Relaxed structures: amorphous Si63Sr21Y9Zr7 oxynitride with 17% N

A learned potential made each cell by melting and quenching, and DFT then relaxed it at 0 K.

A cell of the glass, with its volume free (N11O52Si25Sr8Y3Zr3), relaxed in r2SCAN+rVV10:
102
Lattice="11.3077 0 0 0 11.3077 0 0 0 11.3077" pbc="T T T"
O 9.605 7.332 0.032
O 9.484 4.011 0.135
O 0.71 4.828 0.083
Sr 0.474 8.692 0.422
Si 6.088 6.54 0.724
O 10.347 1.174 0.761
N 4.791 5.478 0.767
O 4.71 2.665 0.952
Si 10.742 4.649 0.992
O 7.572 5.925 1.256
O 7.342 11.211 1.25
Si 8.946 6.848 1.397
O 1.977 1.446 1.478
Sr 4.017 9.799 1.605
N 5.772 7.896 1.671
O 10.016 5.739 1.993
O 10.179 10.214 2.049
O 2.347 7.839 2.058
O 11.157 3.591 2.226
Si 10.244 0.545 2.261
Si 5.169 2.444 2.483
O 6.784 2.562 2.57
N 8.608 8.043 2.587
Si 6.89 8.244 2.869
N 4.965 0.847 3.047
Si 1.668 1.357 3.033
O 11.242 8.023 2.971
Zr 7.128 0.521 3.127
O 9.04 1.222 3.108
Sr 8.633 3.856 3.238
O 1.333 5.639 3.168
Sr 4.135 6.09 3.227
Si 9.926 8.996 3.183
O 0.159 0.796 3.307
Si 1.417 7.351 3.295
O 4.432 3.547 3.441
Si 0.745 4.147 3.514
N 6.61 9.756 3.523
O 2.54 0.138 3.761
N 1.858 2.899 3.829
O 6.537 7.094 4.076
Si 4.008 0.533 4.421
O 9.879 9.687 4.614
Si 3.349 3.207 4.717
O 10.885 4.288 4.689
N 2.14 7.648 4.772
Si 6.225 10.097 5.094
O 4.589 10.48 5.21
O 7.002 0.188 5.326
O 7.698 3.799 5.385
N 3.807 1.78 5.505
N 3.235 4.62 5.529
Si 6.451 7.194 5.689
O 4.986 6.6 6.04
O 6.356 8.799 6.1
Y 10.638 11.035 6.129
Si 1.526 7.162 6.218
Si 10.99 4.689 6.279
O 0.28 6.174 6.347
O 7.625 6.371 6.386
Si 7.936 4.744 6.641
Si 3.899 5.522 6.695
O 9.946 1.71 6.772
Sr 3.806 8.872 6.901
O 9.557 4.85 7.002
Sr 7.533 1.685 7.15
O 0.554 3.602 7.088
O 1.089 8.546 7.079
O 1.027 1.01 7.152
O 2.724 6.582 7.251
O 9.048 10.4 7.464
Y 3.261 1.448 7.709
Si 11.261 2.153 7.656
O 5.237 2.326 8.139
N 7.282 4.225 8.075
O 4.532 4.878 8.06
O 3.27 10.636 8.332
O 10.19 8.242 8.497
Si 5.743 3.812 8.577
O 7.591 8.337 8.605
Si 0.499 8.55 8.621
Si 8.94 9.296 8.611
O 4.841 7.79 8.724
O 0.753 10.083 9.164
N 11.007 2.351 9.326
Sr 8.791 5.998 9.465
Si 6.16 8.219 9.474
O 1.124 7.517 9.636
Si 2.264 10.73 9.635
O 7.861 1.334 9.741
O 2.246 1.048 9.771
Sr 3.104 6.273 9.92
O 8.988 9.977 10.1
O 5.841 3.888 10.199
O 5.955 9.679 10.191
Zr 9.503 2.191 10.533
O 3.237 3.859 10.492
O 6.576 7.003 10.498
Zr 7.388 10.947 10.685
O 2.596 9.933 10.987
Y 1.548 2.645 11.052
Si 4.65 3.99 11.303

A cell of the glass, with its volume free (N10O51Si24Sr8Y4Zr2), relaxed in r2SCAN+rVV10:
99
Lattice="11.1664 0 0 0 11.1664 0 0 0 11.1664" pbc="T T T"
O 10.493 8.017 0.032
O 1.75 2.885 0.739
N 3.683 0.719 0.756
O 0.372 5.693 0.802
Si 8.352 10.448 0.774
O 6.905 0.053 0.905
N 9.555 0.421 0.906
N 6.378 5.862 0.908
O 1.036 10.777 0.985
Si 10.489 6.845 1.135
Zr 5.197 10.235 1.162
O 9.11 5.965 1.263
Sr 5.65 2.645 1.379
Sr 10.343 3.464 1.4
Y 2.24 4.964 1.724
Si 10.885 0.104 1.812
Si 7.682 5.629 1.948
O 8.341 9.229 1.973
O 4.32 4.592 2.218
O 3.294 7.382 2.287
O 5.866 8.662 2.298
O 3.281 9.925 2.289
Si 3.415 0.456 2.419
Zr 5.012 6.377 2.537
O 7.771 4.051 2.581
O 10.723 7.519 2.609
O 11.124 1.445 2.771
O 5.025 0.481 2.879
Si 7.345 8.365 2.923
O 10.683 10.186 3.042
O 1.107 3.692 3.179
N 7.269 6.671 3.229
Si 3.104 8.662 3.353
N 2.545 1.182 3.585
Si 1.239 2.148 3.59
Si 0.002 8.726 3.556
O 1.551 8.801 3.88
Si 8.334 3.747 4.193
O 9.794 4.388 4.161
O 1.941 6.044 4.155
O 7.696 8.777 4.495
O 8.285 2.172 4.609
O 4.689 5.971 4.587
N 4.178 8.867 4.577
Sr 9.947 0.513 5.018
O 10.374 8.687 5.005
O 0.652 2.208 5.17
Si 3.146 5.849 5.239
Sr 4.265 0.243 5.294
O 7.303 4.367 5.296
Y 0.526 4.699 5.264
Y 6.657 6.424 5.521
Si 8.868 8.633 5.609
N 2.79 4.328 5.831
Si 4.175 8.361 6.182
O 3.051 7.114 6.349
O 6.343 0.253 6.419
O 8.716 7.232 6.445
O 8.674 9.984 6.451
Y 7.112 2.468 6.658
O 5.581 7.762 6.698
Si 1.098 1.839 6.763
O 2.739 1.852 6.949
O 5.049 2.935 6.897
O 0.038 6.263 6.868
O 0.454 0.376 7.001
Si 3.509 3.39 6.989
O 3.637 9.644 7.072
Si 7.469 10.722 7.327
Sr 1.288 9.054 7.496
O 0.416 3.048 7.568
Si 9.932 6.881 7.646
O 8.237 0.802 7.959
O 8.46 3.414 7.999
O 6.797 9.629 8.312
O 3.148 4.163 8.4
N 10.21 8.294 8.446
O 9.454 5.742 8.689
Sr 4.202 10.989 8.954
Sr 10.207 1.424 9.093
Si 8.881 4.316 9.231
Sr 0.875 4.928 9.235
O 5.206 5.296 9.599
O 6.957 7.267 9.723
Si 6.958 8.893 9.763
Si 3.888 4.36 9.87
Si 9.992 8.968 9.941
O 2.374 9.674 9.855
O 11.014 10.306 9.9
O 1.776 1.047 10.045
O 10.039 3.636 10.141
O 7.627 4.67 10.181
N 4.153 2.797 10.437
Si 6.502 5.83 10.395
N 8.41 9.527 10.448
O 5.592 9.41 10.521
Si 1.344 10.67 10.535
O 2.83 5.239 10.723
Si 2.821 1.972 11.089

A cell of the glass, with its volume free (N11O52Si25Sr8Y3Zr3), relaxed in r2SCAN+rVV10:
102
Lattice="11.1708 0 0 0 11.1708 0 0 0 11.1708" pbc="T T T"
O 9.518 7.093 0.002
Y 3.22 3.565 0.106
Sr 5.343 6.752 0.066
O 8.109 9.296 0.473
O 0.927 9.937 0.581
O 7.252 0.478 0.755
Sr 7.396 3.404 0.827
O 3.535 10.319 0.821
O 3.951 1.778 0.999
Si 8.679 7.948 1.086
Si 10.94 11.018 1.098
Si 10.744 6.642 1.234
O 4.923 4.66 1.358
O 1.95 4.35 1.601
O 0.665 1.084 1.737
O 10.018 5.233 1.721
Si 3.843 0.435 1.772
O 7.469 7.031 1.763
O 9.924 7.881 2.154
Si 6.821 0.277 2.304
O 0.894 6.791 2.327
O 10.071 10.543 2.389
O 5.227 0.051 2.554
Sr 2.643 8.504 2.693
Si 1.758 5.428 2.764
O 7.173 1.755 2.921
Si 4.625 5.002 2.942
O 2.786 0.262 3.043
O 9.29 3.221 3.136
O 7.449 10.215 3.093
Si 1.321 1.001 3.23
Si 9.936 4.74 3.261
N 3.283 6.029 3.296
Si 7.449 6.488 3.364
N 6.059 5.621 3.659
O 4.274 3.611 3.798
O 1.657 2.424 3.863
N 0.407 4.809 3.89
Si 8.304 2.249 4.016
Si 10.042 10.805 4.022
N 8.791 5.697 4.119
O 7.171 7.902 4.2
O 0.36 0.259 4.279
O 9.093 0.933 4.473
Si 7.72 9.43 4.54
O 1.366 9.081 4.553
Si 0.964 3.515 4.832
O 3.895 8.768 4.828
Sr 10.766 7.467 4.89
N 9.356 9.57 4.912
Sr 4.641 0.034 5.242
O 7.564 2.945 5.237
Si 3.838 3.765 5.346
Y 5.152 7.069 5.266
O 10.958 2.843 5.71
O 2.237 4.004 5.74
Si 2.476 8.91 5.729
O 6.716 9.99 5.668
O 4.322 2.385 6.04
Zr 7.774 4.861 6.021
O 4.444 5.041 6.145
N 1.898 7.502 6.557
N 6.957 6.483 6.839
N 2.914 10.198 6.804
O 9.424 4.45 7.062
Si 10.43 3.163 7.224
Sr 8.358 11.093 7.179
O 10.425 7.317 7.42
O 4.552 7.525 7.459
O 5.714 0.654 7.638
Y 2.995 5.828 7.737
Si 0.698 7.909 7.705
O 6.773 3.739 7.774
O 9.659 1.897 7.943
Zr 5.145 2.41 7.896
Si 1.876 10.567 8.042
O 1.412 0.973 8.088
Si 5.96 6.938 8.104
O 0.597 9.531 8.096
N 0.48 3.55 8.311
O 3.24 2.982 8.602
Si 1.707 2.471 8.73
Sr 5.063 9.82 8.698
O 5.263 5.569 8.845
O 1.364 7.07 8.974
Si 6.395 4.424 9.236
Sr 9.815 5.685 9.259
O 6.339 7.897 9.33
O 7.671 10.776 9.445
O 2.614 10.34 9.556
Zr 10.467 2.032 9.915
O 5.592 3.181 9.93
O 2.962 5.529 10.109
O 7.41 5.146 10.207
O 1.39 2.274 10.345
Si 1.947 6.746 10.479
O 9.398 3.33 10.648
Si 8.276 10.766 10.904
N 9.879 0.247 11.013
Si 2.382 9.632 11.022
O 0.569 6.225 11.145
N 2.803 8.019 11.141

A cell of the glass, with its volume free (N10O51Si23Sr8Y4Zr3), relaxed in r2SCAN+rVV10:
99
Lattice="10.9962 0 0 0 10.9962 0 0 0 10.9962" pbc="T T T"
O 3.05 6.029 0.042
O 9.957 0.168 0.055
O 7.664 2.55 0.166
O 0.648 9.027 0.293
Si 10.235 5.279 0.461
N 4.989 7.993 0.51
O 1.629 1.299 0.837
Sr 5.338 2.795 0.77
O 5.29 0.232 0.859
N 0.847 4.995 0.936
O 6.242 5.619 0.88
Sr 9.922 2.171 1.184
Si 5.6 6.983 1.67
O 9.307 5.403 1.829
Si 0.9 8.913 1.904
O 2.309 8.172 2.136
O 6.84 7.852 2.341
Si 5.016 0.253 2.411
Si 1.79 0.808 2.378
Y 2.501 6.041 2.401
O 3.527 3.781 2.598
O 3.398 0.492 2.749
N 0.866 10.429 2.721
O 4.646 6.367 2.81
N 10.609 8.164 2.765
O 6.003 1.389 3.036
O 5.243 9.829 3.302
O 9.24 0.907 3.39
N 1.283 2.061 3.416
Si 9.199 4.975 3.404
O 9.621 3.429 3.495
Si 6.552 8.85 3.586
O 7.798 9.867 3.624
Si 2.497 3.203 3.695
Zr 9.916 10.01 3.787
O 7.805 5.383 4.111
O 1.757 4.643 4.155
Si 10.82 7.396 4.227
Sr 5.486 4.548 4.306
Sr 2.938 9.527 4.341
N 10.375 5.76 4.487
O 1.488 7.36 4.55
Zr 10.466 1.929 4.675
Zr 7.176 0.84 4.791
O 6.225 7.926 4.87
O 3.368 2.827 5.024
Si 0.6 4.854 5.307
O 9.852 8.264 5.257
O 10.591 0.014 5.402
O 5.359 1.301 5.505
N 3.883 6.631 5.818
O 8.616 2.115 5.871
Si 3.858 1.569 5.971
O 0.284 3.417 5.976
Si 2.279 7.028 6.019
O 2.945 0.24 6.089
Y 8.382 6.461 6.122
Si 5.289 7.485 6.198
N 7.205 10.471 6.177
O 6.609 3.702 6.431
O 1.265 5.78 6.506
Si 8.07 3.292 6.904
O 9.09 4.575 6.939
O 6.359 6.52 6.926
O 1.943 8.361 6.853
O 4.986 8.93 6.947
O 3.854 2.326 7.423
Sr 9.386 9.935 7.401
Si 6.183 10.046 7.436
Sr 4.917 4.506 7.878
O 5.076 0.105 8.111
O 9.377 7.25 8.064
Y 2.812 10.047 8.138
Y 10.823 3.721 8.401
O 8.373 2.709 8.453
O 7.11 9.512 8.615
Si 4.426 1.488 8.767
Sr 0.953 7.393 8.943
O 0.533 10.003 8.925
O 1.408 5.024 9.184
O 5.378 2.561 9.422
O 3.163 8.19 9.388
O 0.701 2.177 9.516
O 7.035 4.663 9.539
O 5.078 6.288 9.514
N 3.108 0.837 9.564
Si 9.041 7.464 9.627
Si 8.133 3.464 9.949
O 9.367 9.021 9.94
O 7.548 7.186 10.165
Si 2.047 1.855 10.335
N 9.634 4.155 10.325
Si 6.485 5.978 10.295
Si 10.695 9.976 10.342
Si 4.019 7.284 10.385
O 10.114 6.704 10.597
O 2.793 3.351 10.679
Si 1.967 4.777 10.689
Sr 6.918 9.739 10.947

A cell of the glass, with its volume free (N11O52Si25Sr8Y3Zr3), relaxed in r2SCAN+rVV10:
102
Lattice="11.3007 0 0 0 11.3007 0 0 0 11.3007" pbc="T T T"
O 7.519 0.435 0.153
O 2.821 0.931 0.328
Si 0.771 9.005 0.331
O 5.643 4.835 0.5
O 4.087 7.162 0.486
O 0.75 7.396 0.529
O 7.906 9.177 0.566
Si 9.446 8.598 0.741
N 10.63 9.732 0.84
Sr 3.305 3.59 0.899
Si 7.314 10.573 1.228
O 1.94 9.505 1.335
Zr 6.909 3.877 1.489
O 10.453 5.14 1.611
O 5.842 10.169 1.674
Sr 6.163 7.444 1.778
Y 3.717 10.783 1.768
Y 2.422 7.228 1.911
O 9.314 7.672 2.095
O 7.902 5.489 2.306
N 10.225 1.304 2.417
O 1.668 5.225 2.534
Si 9.386 6.091 2.484
O 5.293 3.315 2.584
O 8.165 10.836 2.63
O 1.677 1.758 2.826
O 7.384 1.963 2.844
O 3.97 8.709 2.862
Si 0.166 4.931 2.99
Si 8.74 1.023 3.126
Si 0.148 1.945 3.355
Sr 11.267 9.729 3.416
N 4.668 0.927 3.617
Si 5.802 2.207 3.689
O 11.255 3.511 3.702
O 2.389 10.571 3.781
N 10.372 5.959 3.879
O 1.693 8.048 3.912
O 6.562 7.837 3.998
Si 2.954 9.044 4.128
Sr 5.877 10.049 4.421
Zr 2.856 1.232 4.532
O 8.93 0.938 4.792
O 0.232 1.147 4.853
N 6.307 2.778 5.16
O 2.946 3.086 5.419
Si 9.852 6.369 5.442
O 8.272 6.62 5.447
Si 6.691 6.998 5.353
O 3.833 9.03 5.439
N 5.661 5.729 5.678
Si 10.253 0.745 5.829
O 10.542 7.833 5.766
O 10.432 10.378 5.938
Si 6.169 4.183 6.117
O 2.829 0.426 6.341
O 7.161 10.774 6.379
O 10.075 5.255 6.597
O 6.411 8.183 6.579
Y 7.519 1.66 6.836
Si 3.332 3.814 6.772
Si 10.239 9.016 6.827
Sr 3.819 7.298 6.981
N 9.852 1.529 7.215
O 4.889 3.642 7.181
N 7.516 4.011 7.175
Si 7.185 9.47 7.281
O 8.731 8.849 7.452
N 2.446 4.832 7.617
Si 8.914 4.75 7.671
Si 3.085 10.936 7.683
O 2.255 9.537 7.773
O 4.664 10.508 7.839
O 11.103 8.896 8.147
O 8.568 6.094 8.59
Si 10.326 2.212 8.709
O 9.748 3.797 8.739
Si 1.304 8.649 8.774
N 1.712 7.077 8.904
N 6.84 9.523 8.942
O 2.818 0.59 8.972
O 6.999 1.598 8.988
Si 2.505 5.608 9.111
O 4.198 5.984 9.312
Si 5.242 9.956 9.264
O 0.461 2.172 9.351
Sr 5.959 4.004 9.422
Zr 7.977 7.756 9.449
O 4.397 8.573 9.559
O 9.438 1.411 9.934
O 1.182 9.543 10.151
Si 3.717 1.016 10.262
Si 7.867 1.573 10.335
O 4.383 2.455 10.267
Si 4.71 7.159 10.321
Sr 11.072 5.573 10.383
O 6.359 7.054 10.367
O 4.805 11.029 10.43
O 2.071 4.846 10.466
O 9.464 7.568 10.763
O 7.662 2.992 11.137
Sr 0.264 0.788 11.273

A cell of the glass, with its volume free (N10O51Si24Sr8Y4Zr2), relaxed in r2SCAN+rVV10:
99
Lattice="11.0544 0 0 0 11.0544 0 0 0 11.0544" pbc="T T T"
Y 3.772 1.271 0.111
Sr 7.93 7.439 0.128
O 3.245 3.679 0.439
O 10.539 4.515 0.392
O 5.618 10.976 0.504
N 10.553 7.264 0.649
O 5.621 8.35 0.584
O 7.365 2.747 0.849
Si 10.351 8.932 0.94
O 10.785 0.852 1.1
Sr 8.34 0.317 1.185
Zr 1.845 7.609 1.269
Si 10.703 5.81 1.428
N 0.804 9.491 1.421
O 2.288 0.859 1.681
Sr 0.915 2.958 1.844
Si 4.041 4.124 1.754
O 4.858 5.524 1.868
Si 0.871 0.049 2.005
O 1.153 5.717 1.991
O 5.117 2.932 2.096
O 9.184 9.105 2.182
Si 6.692 2.777 2.336
Zr 5.219 7.437 2.361
O 9.55 5.352 2.487
O 7.389 7.228 2.618
N 3.333 8.016 2.76
O 3.013 3.946 3.012
O 6.961 1.357 3.073
O 9.81 2.653 3.072
O 7.434 3.987 3.196
Si 9.1 4.026 3.307
Si 8.472 8.224 3.354
O 0.666 0.261 3.63
O 1.084 7.706 4.059
Si 2.704 7.586 4.244
O 7.611 9.318 4.227
O 5.573 7.786 4.443
O 1.04 4.175 4.522
Si 2.66 4.499 4.479
N 9.403 7.533 4.543
Si 6.42 0.879 4.618
N 5.325 10.652 4.629
O 3.036 6.045 4.676
O 9.4 4.478 4.878
Sr 7.107 5.863 5.044
Sr 2.812 -0.001 5.076
O 5.698 2.318 5.074
Si 6.117 9.241 5.054
Si 10.951 7.565 5.154
Sr 10.274 1.323 5.439
O 7.76 0.556 5.488
Si 10.892 4.658 5.519
O 3.142 8.505 5.539
O 3.493 3.703 5.576
O 0.141 6.148 5.988
Si 4.68 2.795 6.282
O 0.079 8.696 6.308
Y 8.913 9.233 6.287
O 10.947 3.613 6.742
N 6.667 9.068 6.706
O 1.329 1.089 6.798
N 4.043 1.52 7.096
O 5.536 3.982 7.142
Si 3.277 8.167 7.151
O 7.701 2.474 7.27
O 7.864 5.152 7.296
O 2.259 7.046 7.612
O 9.212 10.826 7.639
O 9.259 7.4 7.661
O 4.692 7.563 7.664
Y 7.2 0.452 7.824
Si 2.517 1.558 7.825
Si 7.048 3.794 7.81
O 3.135 9.646 7.809
Si 6.089 8.308 8.12
O 2.109 3.184 8.233
Si 0.613 3.778 8.206
Si 8.23 6.375 8.356
Y 0.341 7.574 8.379
N 0.571 5.307 8.933
N 6.915 7.138 8.965
O 10.496 3.129 9.242
O 5.885 9.582 9.229
N 2.376 0.766 9.34
Sr 3.334 5.348 9.292
Si 2.494 10.141 9.258
O 7.137 3.859 9.442
O 1.078 9.375 9.384
Sr 10.598 0.407 9.559
O 9.03 5.649 9.636
O 7.864 1.236 9.886
Si 10.345 4.701 9.859
O 5.349 2.215 10.052
Si 6.893 2.468 10.308
O 3.579 9.792 10.487
Si 5.202 9.667 10.75
O 2.756 7.055 10.786
O 9.433 9.565 10.81
